Relaxed point defects in InSiSe3 (R-3)

Each is one defect in a periodic cell, named by the atoms that it adds and removes. Nearby atoms may have rearranged, and its site needn't be the most stable one. Unless it was free, the lattice is the bulk crystal's, which may come from another functional.

One interstitial In atom (In11Se30Si10, charge -1), relaxed in r2SCAN+rVV10:
51
Lattice="0 -7.529 -6.7794 9.7805 -5.6468 0 -3.2602 -9.4113 6.7794" pbc="T T T"
Si 0.033 -7.518 -5.694
Se 8.596 -11.34 -5.112
Se 8.788 -15.092 -5.018
Se 5.446 -13.117 -4.998
Se 5.862 -9.529 -4.992
Se 1.845 -11.667 -4.853
Se 2.106 -7.121 -4.905
In 3.291 -9.452 -3.747
Se 7.636 -16.982 -1.766
Se 4.408 -15.029 -1.782
Se 1.16 -13.192 -1.75
Se 7.681 -13.189 -1.756
Se 1.066 -5.714 -1.758
Se 4.322 -11.433 -1.668
Se 1.053 -9.38 -1.675
Se 7.574 -9.425 -1.733
Se 4.426 -7.586 -1.661
Si 3.306 -16.95 -1.233
Si 0.026 -11.331 -1.092
Si 6.535 -11.337 -1.085
Si 3.262 -5.671 -1.137
In 0.055 -15.112 -0.128
In 0.034 -3.753 -0.112
In 6.552 -18.889 0.005
In 6.573 -15.07 -0.047
In 3.283 -13.299 0.127
In 3.29 -9.491 0.079
In 0.01 -7.514 0.14
In 6.569 -7.531 0.12
Si 3.366 -16.975 1.049
Si 0.017 -11.299 1.184
Si 6.515 -11.347 1.194
Si 3.263 -5.71 1.152
Se 5.557 -16.919 1.674
Se -1.044 -13.226 1.746
Se 2.174 -15.18 1.768
Se 5.473 -13.256 1.833
Se 2.21 -11.354 1.824
Se -1.092 -9.409 1.824
Se 5.457 -9.425 1.832
Se 2.238 -7.651 1.768
Se -1.08 -5.629 1.789
Se 1.153 -13.337 4.797
Se -2.307 -11.389 4.771
Se 1.161 -9.336 4.837
Se 4.435 -11.304 4.912
Se 4.335 -15.142 5.001
Se -2.172 -7.557 4.959
Si 6.55 -15.136 5.576
In 3.234 -13.199 6.573
In -0.014 -11.347 6.575

One interstitial In atom (In11Se30Si10, charge -3), loosely relaxed in r2SCAN+rVV10:
51
Lattice="0 -7.529 -6.7794 9.7805 -5.6468 0 -3.2602 -9.4113 6.7794" pbc="T T T"
Si 0.113 -7.62 -5.628
Se 2.357 -7.633 -5.197
Se 5.532 -13.191 -5.079
Se 8.829 -11.306 -5.147
Se 5.422 -9.473 -5.147
Se 2.397 -11.267 -4.935
Se 8.891 -14.717 -4.267
Se 7.352 -9.71 -2.456
Se 1.51 -5.874 -2.476
Se 7.366 -13.251 -1.783
Se 1.114 -13.156 -1.762
Se 7.62 -16.822 -1.672
Se 4.405 -15.044 -1.713
Se 1.187 -9.365 -1.661
Se 4.51 -7.627 -1.724
Se 4.263 -11.261 -1.594
In -0.061 -4.102 -1.415
Si 3.311 -16.947 -1.173
Si 3.377 -5.735 -1.232
Si 6.501 -11.308 -1.088
Si 0.066 -11.223 -1.09
In 6.577 -18.824 -0.094
In 0.06 -15.074 -0.06
In 3.288 -13.176 0.038
In 6.598 -3.898 -0.03
In 6.632 -14.982 0.13
In 3.24 -9.307 0.121
In 6.839 -7.818 0.051
In -0.03 -7.16 0.054
Si 3.277 -16.981 1.097
Si 3.337 -5.681 1.082
Si 0.013 -11.26 1.169
In -0.273 -3.714 1.236
Si 6.46 -11.192 1.268
Se 5.463 -16.986 1.746
Se -1.083 -13.193 1.671
Se 2.174 -15.091 1.761
Se 5.404 -13.185 1.781
Se 2.171 -11.357 1.833
Se -1.04 -9.38 1.844
Se 2.305 -7.478 1.944
Se 5.185 -9.492 2.001
Se -1.418 -5.661 2.499
Se -2.013 -11.227 4.713
Se 4.417 -15.023 4.861
Se 1.134 -9.422 4.94
Se 1.213 -13.219 4.956
Se 4.402 -11.338 5.004
Se -2.127 -7.622 5.056
Si 6.516 -15.18 5.625
In 0.032 -11.403 6.617

One interstitial In atom (In11Se30Si10, charge +2, atomic moments summing to 0.7 μB), relaxed in r2SCAN+rVV10:
51
Lattice="0 -7.529 -6.7794 9.7805 -5.6468 0 -3.2602 -9.4113 6.7794" pbc="T T T"
Si -0.027 -7.53 -5.677
Se 2.212 -7.485 -5.151
Se 2.132 -11.296 -5.125
Se 5.463 -9.467 -5.149
Se 8.768 -15.106 -4.997
Se 5.488 -13.136 -5.009
Se 8.646 -11.293 -5.043
In 3.269 -9.414 -3.395
Se 7.588 -16.933 -1.774
Se 7.664 -13.178 -1.751
Se 1.18 -13.132 -1.812
Se 7.539 -9.363 -1.798
Se 1.04 -5.687 -1.783
Se 4.361 -15 -1.738
Se 4.397 -7.527 -1.667
Se 4.32 -11.34 -1.639
Se 1.068 -9.357 -1.643
Si 3.277 -16.929 -1.167
Si -0.01 -11.322 -1.126
Si 6.558 -11.294 -1.115
Si 3.217 -5.623 -1.147
In 0.027 -14.973 -0.156
In -0.067 -3.741 -0.149
In 6.512 -18.823 -0.008
In 6.541 -15.059 -0.004
In 3.242 -13.264 0.145
In 6.593 -7.552 0.132
In -0.042 -7.456 0.14
In 3.251 -9.421 0.227
Si 3.28 -16.912 1.115
Si 3.311 -5.672 1.134
Si -0.01 -11.306 1.156
Si 6.524 -11.289 1.171
Se -1.09 -13.237 1.728
Se 5.463 -16.949 1.762
Se 2.088 -15.104 1.802
Se 5.467 -13.209 1.803
Se 2.178 -11.343 1.837
Se -1.115 -9.414 1.81
Se 2.158 -7.507 1.846
Se -1.052 -5.552 1.787
Se 5.446 -9.392 1.851
Se 1.109 -13.198 4.92
Se -2.175 -11.314 4.913
Se 1.089 -9.363 4.93
Se 4.321 -15.152 4.977
Se 4.384 -11.29 4.96
Se -2.197 -7.499 4.965
Si 6.525 -15.065 5.596
In 0.016 -11.285 6.54
In 3.309 -13.251 6.626

One interstitial In atom (In11Se30Si10, charge -2, atomic moments summing to 0.7 μB), loosely relaxed in r2SCAN+rVV10:
51
Lattice="0 -7.529 -6.7794 9.7805 -5.6468 0 -3.2602 -9.4113 6.7794" pbc="T T T"
Si 0.094 -7.6 -5.626
Se 5.423 -9.469 -5.163
Se 2.333 -7.612 -5.161
Se 8.795 -11.3 -5.134
Se 5.518 -13.173 -5.047
Se 2.418 -11.237 -4.892
Se 8.853 -14.704 -4.264
Se 7.312 -9.659 -2.484
Se 1.309 -5.901 -2.225
Se 1.138 -13.197 -1.753
Se 7.641 -16.887 -1.71
Se 4.42 -15.03 -1.733
Se 7.536 -13.183 -1.693
Se 1.212 -9.434 -1.658
Se 4.443 -7.604 -1.736
Se 4.285 -11.3 -1.625
In -0.134 -3.871 -1.416
Si 3.329 -16.949 -1.185
Si 3.328 -5.716 -1.202
Si 0.067 -11.288 -1.084
Si 6.507 -11.261 -1.103
In 6.567 -18.841 -0.065
In 6.577 -3.901 -0.059
In 0.063 -15.095 -0.045
In 0.026 -7.411 0.044
In 6.588 -15.019 0.074
In 3.285 -13.181 0.059
In 3.306 -9.34 0.12
In 6.806 -7.764 0.061
Si 3.28 -16.978 1.085
Si 3.339 -5.647 1.102
Si 0.021 -11.319 1.18
Si 6.467 -11.195 1.236
In -0.199 -3.654 1.261
Se 5.469 -16.978 1.736
Se -1.08 -13.238 1.72
Se 2.181 -15.096 1.765
Se 5.431 -13.19 1.76
Se 2.186 -11.348 1.839
Se -1.059 -9.425 1.807
Se 2.247 -7.469 1.881
Se 5.227 -9.503 2.04
Se -1.296 -5.772 2.279
Se -1.988 -11.151 4.685
Se 4.412 -15.003 4.833
Se 1.147 -13.216 4.932
Se 1.149 -9.414 4.932
Se 4.402 -11.344 4.997
Se -2.116 -7.587 5.063
Si 6.504 -15.133 5.618
In 0.046 -11.368 6.629

One interstitial Si atom (In10Se30Si11, charge +2), loosely relaxed in r2SCAN+rVV10:
51
Lattice="0 -7.529 -6.7794 9.7805 -5.6468 0 -3.2602 -9.4113 6.7794" pbc="T T T"
In 6.579 -11.346 -6.745
Si 3.252 -9.411 -5.575
Si 0.018 -7.599 -5.595
Se 8.748 -11.313 -4.967
Se 8.712 -15.126 -4.949
Se 5.522 -13.146 -4.949
Se 5.465 -9.454 -4.776
Se 2.134 -11.291 -4.729
Se 2.204 -7.479 -4.739
Se 7.573 -16.932 -1.724
Se 4.39 -15.039 -1.709
Se 7.646 -13.181 -1.708
Se 1.121 -13.13 -1.739
Se 4.312 -11.296 -1.689
Se 1.093 -9.351 -1.673
Se 7.574 -9.402 -1.715
Se 4.349 -7.553 -1.682
Se 1.065 -5.585 -1.677
Si 3.279 -16.954 -1.166
Si -0.012 -11.262 -1.086
Si 6.507 -11.312 -1.069
Si 3.265 -5.632 -1.105
In 6.532 -18.803 0.021
In 6.529 -15.053 0.05
In 0.041 -14.972 -0.011
In 3.28 -13.166 0.047
In -0.077 -3.777 0.034
In 3.253 -9.407 0.086
In 6.504 -7.575 0.071
In -0.016 -7.535 0.094
Si 3.196 -16.926 1.122
Si -0.004 -11.288 1.189
Si 6.511 -11.302 1.212
Si 3.346 -5.584 1.184
Se 5.374 -16.99 1.777
Se 2.114 -15.059 1.782
Se -1.105 -13.204 1.797
Se 5.422 -13.218 1.829
Se 2.193 -11.294 1.821
Se 2.2 -7.446 1.81
Se -1.056 -5.652 1.831
Se -1.129 -9.415 1.855
Se 5.408 -9.403 1.854
Se 1.167 -9.124 4.744
Se 1.321 -13.387 4.779
Se -2.463 -11.376 4.758
Se 4.354 -11.351 5.036
Se 4.342 -15.091 5.089
Se -2.128 -7.531 5.057
In 0.004 -11.295 5.473
Si 6.547 -15.07 5.668

One interstitial Si atom (In10Se30Si11, charge +4), loosely relaxed in r2SCAN+rVV10:
51
Lattice="0 -7.529 -6.7794 9.7805 -5.6468 0 -3.2602 -9.4113 6.7794" pbc="T T T"
Si -0.032 -7.576 -5.747
Se 5.417 -9.489 -5.255
Se 8.651 -15.132 -5.15
Se 8.602 -11.345 -5.111
Se 2.162 -7.616 -5.086
Se 5.365 -13.121 -4.75
Se 2.242 -11.302 -4.68
Si 4.429 -11.164 -3.996
Se 7.633 -9.469 -2.073
Se 7.698 -13.266 -1.882
Se 7.617 -16.943 -1.755
Se 1.169 -13.184 -1.679
Se 4.419 -11.222 -1.74
Se 1.148 -9.411 -1.7
Se 4.297 -7.542 -1.659
Se 1.094 -5.658 -1.721
Se 4.325 -14.991 -1.603
Si 6.683 -11.359 -1.248
Si 0.019 -11.305 -1.075
Si 3.252 -16.935 -1.041
Si 3.247 -5.633 -0.999
In 6.63 -7.711 -0.292
In -0.153 -3.74 -0.262
In 6.573 -18.804 0.016
In 6.576 -15.058 -0.016
In -0.06 -15.03 -0.003
In -0.047 -7.562 0.003
In 3.106 -9.286 0.218
In 3.124 -13.331 0.267
Si 6.547 -11.245 1.039
Si -0.003 -11.298 1.209
Si 3.355 -16.811 1.267
Si 3.157 -5.757 1.286
Se 5.451 -9.322 1.643
Se 5.476 -13.14 1.723
Se -1.017 -5.569 1.653
Se 5.515 -16.945 1.846
Se -1.09 -13.228 1.82
Se -1.116 -9.391 1.819
Se 2.212 -11.299 1.854
Se 2.044 -15.129 1.986
Se 2.018 -7.56 1.964
Se 4.334 -15.116 4.861
Se -2.179 -11.322 4.867
Se 4.448 -11.186 4.967
Se 1.09 -9.321 5.013
Se -2.164 -7.475 4.958
Se 1.08 -13.163 5.108
Si 6.538 -15.041 5.525
In 3.444 -13.18 6.478
In -0.107 -11.157 6.543

One interstitial Si atom (In10Se30Si11, charge -2), loosely relaxed in r2SCAN+rVV10:
51
Lattice="0 -7.529 -6.7794 9.7805 -5.6468 0 -3.2602 -9.4113 6.7794" pbc="T T T"
In 3.213 -9.403 -6.57
Si -0.047 -7.361 -5.432
Se 5.418 -9.35 -5.036
Se 5.483 -13.177 -4.943
Se 8.585 -11.094 -4.909
Se 2.161 -7.302 -4.866
Se 8.604 -14.878 -4.718
Se 2.285 -11.354 -4.697
Se 4.361 -15.036 -1.874
Se 1.165 -13.168 -1.931
Se 7.602 -16.933 -1.811
Se 1.131 -9.368 -1.837
Se 7.618 -13.125 -1.746
Se 4.354 -11.275 -1.741
Se 7.601 -9.354 -1.668
Se 4.396 -7.525 -1.696
Se 1.036 -5.667 -1.626
Si 3.229 -16.944 -1.303
Si 0.05 -11.283 -1.268
Si 6.537 -11.237 -1.071
Si 1.068 -1.892 -1.139
Si 3.242 -5.656 -1.042
In 0.029 -15.133 -0.286
In 6.532 -15.027 -0.09
In 3.268 -13.204 -0.079
In 6.523 -18.827 -0.004
In 3.268 -9.377 -0.025
In 0.056 -7.533 0.028
In 6.469 -3.772 0.013
In 6.578 -7.548 0.14
In 0.037 -3.692 0.361
Si 3.226 -16.905 0.964
Si 0.06 -11.319 1.002
Si 6.515 -11.299 1.201
Si 3.283 -5.657 1.242
Se -0.863 -13.355 1.465
Se 5.407 -16.877 1.627
Se 2.162 -15.041 1.662
Se 5.426 -13.231 1.747
Se 2.229 -11.307 1.687
Se -1.059 -9.435 1.676
Se 5.396 -9.429 1.849
Se 2.219 -7.598 1.825
Se -1.078 -5.659 1.877
Se -2.202 -12.017 3.627
Se 1.051 -9.485 4.857
Se 4.358 -11.321 4.951
Se -2.292 -7.521 4.99
Se 4.296 -15.067 5.125
Se 1.09 -13.208 5.063
Si 6.451 -15.002 5.852

One interstitial Si atom (In10Se30Si11, charge -4), loosely relaxed in r2SCAN+rVV10:
51
Lattice="0 -7.529 -6.7794 9.7805 -5.6468 0 -3.2602 -9.4113 6.7794" pbc="T T T"
Si 4.722 -10.523 -5.951
Si -0.028 -7.539 -5.668
Se 8.57 -11.32 -5.137
Se 8.614 -15.054 -5.005
Se 2.081 -7.701 -5
Se 5.429 -13.489 -4.667
Se 1.79 -11.428 -4.703
Se 5.601 -9.247 -4.269
Se 1.279 -13.053 -1.877
Se 7.68 -16.962 -1.808
Se 4.336 -15.124 -1.668
Se 7.658 -13.185 -1.693
Se 4.334 -11.304 -1.687
Se 1.084 -9.333 -1.702
Se 1.061 -5.64 -1.664
Se 7.645 -9.423 -1.575
Se 4.298 -7.499 -1.604
Si 3.212 -17.067 -1.155
Si 0.082 -11.295 -1.144
Si 3.281 -5.5 -1.079
Si 6.511 -11.322 -1.044
In 6.615 -18.949 -0.018
In 0.02 -15.105 -0.046
In 6.557 -15.131 -0.034
In 3.174 -13.275 0.058
In 3.195 -9.369 0.123
In 0.035 -3.786 0.123
In 0.075 -7.498 0.16
In 6.394 -7.513 0.165
Si -0.027 -11.369 1.136
Si 3.239 -17.021 1.187
Si 6.48 -11.401 1.221
Si 3.566 -5.021 1.186
Se 5.485 -17.02 1.654
Se 2.228 -7.439 1.655
Se 5.387 -13.323 1.753
Se -1.192 -13.159 1.833
Se 2.172 -11.38 1.772
Se -1.101 -9.452 1.771
Se 2.296 -15.109 1.887
Se 5.382 -9.516 1.854
Se -1.149 -5.704 1.901
Se 0.938 -13.316 4.432
Se 1.253 -9.399 4.519
Se 4.564 -11.2 4.817
Se -2.326 -7.572 4.821
Se 4.275 -15.27 4.912
Se -2.306 -11.334 4.909
Si 6.453 -15.059 5.606
In 3.349 -13.147 6.145
In -0.039 -10.989 6.194

One interstitial Si atom (In10Se30Si11, charge +3, atomic moments summing to 0.6 μB), loosely relaxed in r2SCAN+rVV10:
51
Lattice="0 -7.529 -6.7794 9.7805 -5.6468 0 -3.2602 -9.4113 6.7794" pbc="T T T"
Si -0.015 -7.557 -5.713
Se 5.463 -9.406 -5.198
Se 8.676 -15.116 -5.111
Se 8.619 -11.322 -5.084
Se 2.181 -7.595 -5.062
Se 5.391 -13.221 -4.863
Se 2.235 -11.339 -4.761
Si 4.448 -11.227 -3.97
Se 7.584 -9.439 -1.998
Se 7.672 -13.231 -1.86
Se 7.622 -16.942 -1.763
Se 4.347 -14.957 -1.701
Se 1.155 -13.18 -1.7
Se 1.143 -9.407 -1.712
Se 4.299 -7.562 -1.695
Se 1.073 -5.654 -1.738
Se 4.347 -11.303 -1.638
Si 6.631 -11.341 -1.196
Si 3.279 -16.89 -1.123
Si 0.02 -11.301 -1.083
Si 3.24 -5.653 -1.053
In 6.585 -7.65 -0.201
In -0.151 -3.739 -0.219
In 6.56 -18.799 0.01
In 6.557 -15.06 -0.033
In -0.033 -15.033 -0.005
In -0.041 -7.563 -0.001
In 3.163 -13.293 0.217
In 3.129 -9.33 0.201
Si 6.538 -11.266 1.089
Si 3.362 -16.794 1.158
Si -0.006 -11.299 1.201
Si 3.175 -5.781 1.224
Se 5.478 -13.17 1.748
Se 5.443 -9.347 1.691
Se -1.022 -5.585 1.675
Se 5.511 -16.916 1.802
Se -1.099 -13.223 1.805
Se -1.119 -9.392 1.799
Se 2.082 -15.095 1.916
Se 2.195 -11.31 1.862
Se 2.033 -7.574 1.925
Se 4.32 -15.095 4.913
Se -2.166 -11.32 4.916
Se 4.434 -11.204 4.954
Se 1.09 -9.334 4.997
Se -2.169 -7.488 4.981
Se 1.08 -13.167 5.09
Si 6.527 -15.049 5.561
In 3.402 -13.141 6.55
In -0.051 -11.179 6.609

One interstitial Si atom (In10Se30Si11, charge -1, atomic moments summing to 0.6 μB), relaxed in r2SCAN+rVV10:
51
Lattice="0 -7.529 -6.7794 9.7805 -5.6468 0 -3.2602 -9.4113 6.7794" pbc="T T T"
In 6.486 -11.278 -6.728
In 3.231 -9.457 -6.532
Si -0.043 -7.349 -5.46
Se 5.422 -9.35 -4.997
Se 5.489 -13.186 -4.931
Se 8.604 -11.099 -4.881
Se 2.169 -7.337 -4.903
Se 8.655 -14.925 -4.824
Se 2.24 -11.38 -4.73
Se 4.339 -15.043 -1.867
Se 1.169 -13.17 -1.917
Se 7.607 -16.922 -1.82
Se 7.656 -13.143 -1.762
Se 4.372 -11.277 -1.757
Se 1.143 -9.367 -1.831
Se 4.399 -7.524 -1.714
Se 7.656 -9.365 -1.643
Se 1.059 -5.665 -1.603
Si 3.207 -16.949 -1.284
Si 0.05 -11.284 -1.265
Si 6.554 -11.26 -1.091
Si 3.27 -5.66 -1.026
In 0.027 -15.118 -0.262
In 6.527 -15.027 -0.11
In 3.272 -13.203 -0.073
In 6.512 -18.789 0.002
In 3.284 -9.398 -0.024
In 0.053 -7.57 0.033
In 6.561 -7.535 0.108
In 0.062 -3.758 0.288
Si 3.197 -16.892 0.982
Si 0.062 -11.314 1.005
Si 6.526 -11.306 1.182
Si 3.288 -5.69 1.255
Se -0.892 -13.329 1.493
Se 5.379 -16.855 1.621
Se 2.13 -15.027 1.673
Se 5.433 -13.231 1.729
Se 2.232 -11.313 1.69
Se -1.087 -9.457 1.695
Se 5.413 -9.428 1.824
Se 2.205 -7.623 1.823
Se -1.065 -5.679 1.851
Se -2.286 -12.025 3.665
Se 1.014 -9.501 4.901
Se 4.344 -11.32 4.971
Se -2.282 -7.458 4.993
Se 4.277 -15.033 5.118
Se 1.075 -13.171 5.113
Si -2.16 -11.201 5.615
Si 6.432 -14.926 5.827

One interstitial Se atom (In10Se31Si10, charge +2), loosely relaxed in r2SCAN+rVV10:
51
Lattice="0 -7.529 -6.7794 9.7805 -5.6468 0 -3.2602 -9.4113 6.7794" pbc="T T T"
Si -0.029 -7.534 -5.585
Se 5.478 -13.151 -4.97
Se 8.679 -11.267 -4.981
Se 3.277 -9.415 -4.968
Se 8.725 -15.097 -4.935
Se 1.901 -11.631 -4.755
Se 5.825 -9.446 -4.778
Se 2.102 -7.112 -4.774
Se 7.58 -16.93 -1.777
Se 4.373 -15.03 -1.776
Se 1.11 -13.166 -1.756
Se 7.648 -13.171 -1.781
Se 4.329 -11.298 -1.777
Se 1.101 -9.374 -1.756
Se 7.607 -9.386 -1.71
Se 4.372 -7.55 -1.743
Se 1.05 -5.605 -1.714
Si 3.303 -16.939 -1.153
Si -0.01 -11.269 -1.135
Si 6.516 -11.306 -1.12
Si 3.237 -5.683 -1.105
In 6.532 -18.788 -0.014
In 6.551 -15.023 -0.029
In 0.008 -14.938 -0.016
In 3.276 -13.175 0.004
In 3.269 -9.45 -0.008
In -0.01 -7.546 0.024
In 6.585 -3.816 -0.005
In 6.514 -7.567 0.075
In -0.086 -3.815 0.053
Si 3.307 -16.857 1.13
Si 0.005 -11.251 1.145
Si 6.487 -11.321 1.161
Si 3.294 -5.722 1.178
Se 5.49 -16.906 1.75
Se 2.132 -15.043 1.785
Se 5.399 -13.228 1.772
Se -1.11 -13.145 1.779
Se 2.2 -11.309 1.768
Se -1.12 -9.382 1.803
Se 5.401 -9.418 1.803
Se 2.188 -7.617 1.756
Se -1.098 -5.701 1.801
Se 1.235 -13.314 4.91
Se -2.345 -11.361 4.926
Se 1.117 -9.227 4.889
Se 4.357 -11.328 5.004
Se -2.163 -7.521 5.023
Se 4.332 -15.1 5.054
Si 6.521 -15.039 5.687
In 0.014 -11.297 5.915

One interstitial Se atom (In10Se31Si10, charge +4), relaxed in r2SCAN+rVV10:
51
Lattice="0 -7.529 -6.7794 9.7805 -5.6468 0 -3.2602 -9.4113 6.7794" pbc="T T T"
Si -0.054 -7.541 -5.585
Se 2.206 -11.268 -5.069
Se 5.389 -9.433 -5.065
Se 5.522 -13.168 -5.032
Se 8.624 -11.277 -5.002
Se 2.207 -7.535 -5.043
Se 8.77 -15.136 -4.938
Se 3.284 -9.412 -3.392
Se 1.216 -13.161 -1.851
Se 7.542 -9.331 -1.856
Se 7.589 -16.946 -1.805
Se 7.684 -13.193 -1.797
Se 4.323 -11.283 -1.756
Se 1.005 -5.654 -1.766
Se 4.346 -15.02 -1.721
Se 1.148 -9.395 -1.722
Se 4.328 -7.556 -1.723
Si 0.004 -11.357 -1.199
Si 6.587 -11.279 -1.215
Si 3.186 -5.6 -1.165
Si 3.252 -16.943 -1.104
In 0.048 -14.944 -0.15
In -0.114 -3.707 -0.147
In 6.503 -18.81 0.012
In 6.547 -15.072 -0.027
In 3.209 -13.3 0.148
In 6.648 -7.587 0.136
In -0.052 -7.408 0.131
In 3.243 -9.422 0.222
Si 0.015 -11.293 1.1
Si 6.5 -11.277 1.091
Si 3.341 -5.696 1.146
Si 3.269 -16.876 1.196
Se -1.082 -13.214 1.713
Se 5.461 -13.193 1.748
Se 5.465 -16.935 1.796
Se 2.051 -15.078 1.849
Se 2.193 -11.343 1.803
Se -1.089 -9.396 1.754
Se 5.436 -9.389 1.81
Se 2.143 -7.508 1.836
Se -1.076 -5.526 1.754
Se 1.12 -13.194 4.933
Se 4.343 -15.185 5.004
Se -2.169 -11.317 4.954
Se 4.356 -11.307 5.013
Se 1.076 -9.364 4.97
Se -2.194 -7.511 5.015
Si 6.546 -15.074 5.669
In 3.324 -13.304 6.625
In 0.016 -11.283 6.552

One interstitial Se atom (In10Se31Si10, charge -2), loosely relaxed in r2SCAN+rVV10:
51
Lattice="0 -7.529 -6.7794 9.7805 -5.6468 0 -3.2602 -9.4113 6.7794" pbc="T T T"
Si -0.012 -7.582 -5.774
Se 8.749 -15.077 -5.077
Se 8.699 -11.328 -5.081
Se 1.999 -11.187 -5.143
Se 2.191 -7.48 -5.128
Se 5.408 -9.482 -4.989
Se 4.627 -12.495 -3.637
Se 7.675 -9.561 -1.995
Se 3.994 -7.481 -2.024
Se 7.585 -16.913 -1.683
Se 4.327 -15.038 -1.66
Se 1.116 -13.116 -1.724
Se 7.51 -13.127 -1.711
Se 1.072 -9.353 -1.697
Se 1.024 -5.591 -1.744
Se 4.155 -10.948 -1.425
Si 3.242 -16.945 -1.067
Si 0.009 -11.222 -1.057
In 6.464 -7.45 -1.089
Si 6.428 -11.228 -1.034
Si 3.208 -5.598 -1.019
In -0.043 -3.678 -0.065
In 6.518 -18.841 0.009
In 0.008 -15.012 -0.011
In 0.004 -7.514 -0.01
In 6.518 -3.856 -0.043
In 3.238 -1.896 0
In 6.499 -15.038 0.054
In 3.217 -13.107 0.113
In 3.481 -9.252 0.534
Se 5.83 -6.217 1.045
Si 3.23 -16.978 1.192
Si -0.009 -11.271 1.224
Si 6.537 -11.184 1.253
Si 3.385 -5.542 1.319
Se 5.439 -16.98 1.789
Se 2.136 -15.062 1.817
Se -1.107 -13.194 1.79
Se 5.442 -13.147 1.762
Se -1.128 -9.372 1.825
Se 2.103 -7.413 1.849
Se -1.03 -5.635 1.751
Se 2.133 -11.335 1.967
Se 5.602 -9.39 2.184
Se 4.488 -14.808 4.586
Se -2.127 -11.269 4.869
Se 1.049 -13.136 5.017
Se 1.066 -9.389 5.037
Se -2.114 -7.444 4.979
Se 4.338 -11.303 5.052
Si 6.564 -15.027 5.495

One interstitial Se atom (In10Se31Si10, charge -4), relaxed in r2SCAN+rVV10:
51
Lattice="0 -7.529 -6.7794 9.7805 -5.6468 0 -3.2602 -9.4113 6.7794" pbc="T T T"
Si -0.018 -7.601 -5.752
Se 2.183 -7.441 -5.155
Se 8.723 -11.338 -5.069
Se 2.03 -11.165 -5.14
Se 8.775 -15.079 -4.979
Se 5.439 -9.554 -5.01
Se 4.595 -12.521 -3.649
Se 3.864 -7.434 -2.083
Se 7.733 -9.508 -1.955
Se 0.901 -13.124 -1.918
Se 4.372 -15.181 -1.791
Se 7.478 -13.077 -1.722
Se 1.053 -9.358 -1.671
Se 0.993 -5.57 -1.727
Se 7.561 -16.874 -1.633
Se 4.25 -10.701 -1.504
In 6.324 -7.449 -1.272
Si 3.291 -16.986 -1.08
Si -0.004 -11.25 -1.057
Si 6.428 -11.162 -1.023
Si 3.186 -5.563 -1.031
In 0.004 -18.811 0.001
In 6.53 -18.833 0.006
In 0.132 -14.965 -0.005
In 3.206 -13.065 0.041
In -0.036 -7.522 -0.005
In 6.52 -3.922 -0.029
In -0.038 -3.643 -0.008
In 6.4 -14.992 0.058
In 3.484 -9.364 0.66
Se 5.849 -6.314 0.948
Si 3.227 -17.027 1.181
Si 0.027 -11.241 1.234
Si 6.574 -11.217 1.262
Si 3.418 -5.541 1.299
Se 5.429 -17.022 1.795
Se -1.062 -13.19 1.787
Se -1.171 -9.377 1.795
Se 2.115 -7.405 1.807
Se -0.985 -5.593 1.753
Se 2.144 -15.201 1.902
Se 5.558 -13.133 1.867
Se 2.072 -11.174 2.162
Se 5.648 -9.432 2.222
Se 4.508 -14.854 4.536
Se -2.128 -11.262 4.891
Se 1.051 -13.129 5.003
Se -2.11 -7.462 5.018
Se 4.313 -11.399 5.082
Se 1.092 -9.372 5.065
Si 6.547 -15.033 5.518

One interstitial Se atom (In10Se31Si10, charge +1, atomic moments summing to 0.6 μB), loosely relaxed in r2SCAN+rVV10:
51
Lattice="0 -7.529 -6.7794 9.7805 -5.6468 0 -3.2602 -9.4113 6.7794" pbc="T T T"
Si 0.043 -7.481 -5.562
Se 8.762 -15.07 -4.956
Se 5.45 -13.126 -4.951
Se 8.674 -11.251 -4.97
Se 3.066 -9.816 -4.912
Se 5.825 -9.368 -4.823
Se 2.157 -7.116 -4.793
Se 1.752 -11.82 -4.737
Se 7.588 -16.936 -1.789
Se 4.366 -15.022 -1.81
Se 7.649 -13.153 -1.817
Se 4.311 -11.313 -1.797
Se 1.097 -9.388 -1.784
Se 1.085 -13.201 -1.714
Se 7.572 -9.363 -1.75
Se 4.382 -7.537 -1.743
Se 1.056 -5.609 -1.73
Si 6.502 -11.293 -1.157
Si 3.325 -16.933 -1.141
Si -0.011 -11.276 -1.134
Si 3.245 -5.671 -1.103
In 6.559 -15.005 -0.069
In 6.551 -18.795 0.023
In 0.004 -14.986 0.045
In 3.271 -13.198 0.003
In 3.272 -9.458 -0.042
In -0.003 -7.532 -0.006
In -0.13 -3.789 -0.012
In 3.304 -20.651 0.054
In 6.529 -7.512 0.083
Si 3.367 -16.853 1.139
Si 6.466 -11.299 1.124
Si 0.017 -11.234 1.143
Si 3.282 -5.781 1.181
Se 5.571 -16.831 1.715
Se 5.403 -13.199 1.75
Se 2.182 -7.677 1.739
Se 2.194 -15.021 1.786
Se -1.078 -13.117 1.803
Se 2.216 -11.301 1.754
Se 5.403 -9.392 1.78
Se -1.09 -9.342 1.768
Se -1.136 -5.689 1.763
Se 1.224 -13.293 4.927
Se -2.314 -11.327 4.93
Se 1.119 -9.277 4.947
Se 4.387 -11.31 4.999
Se -2.149 -7.505 5.029
Se 4.334 -15.051 5.101
Si 6.533 -15.019 5.709
In 0.01 -11.316 6.081
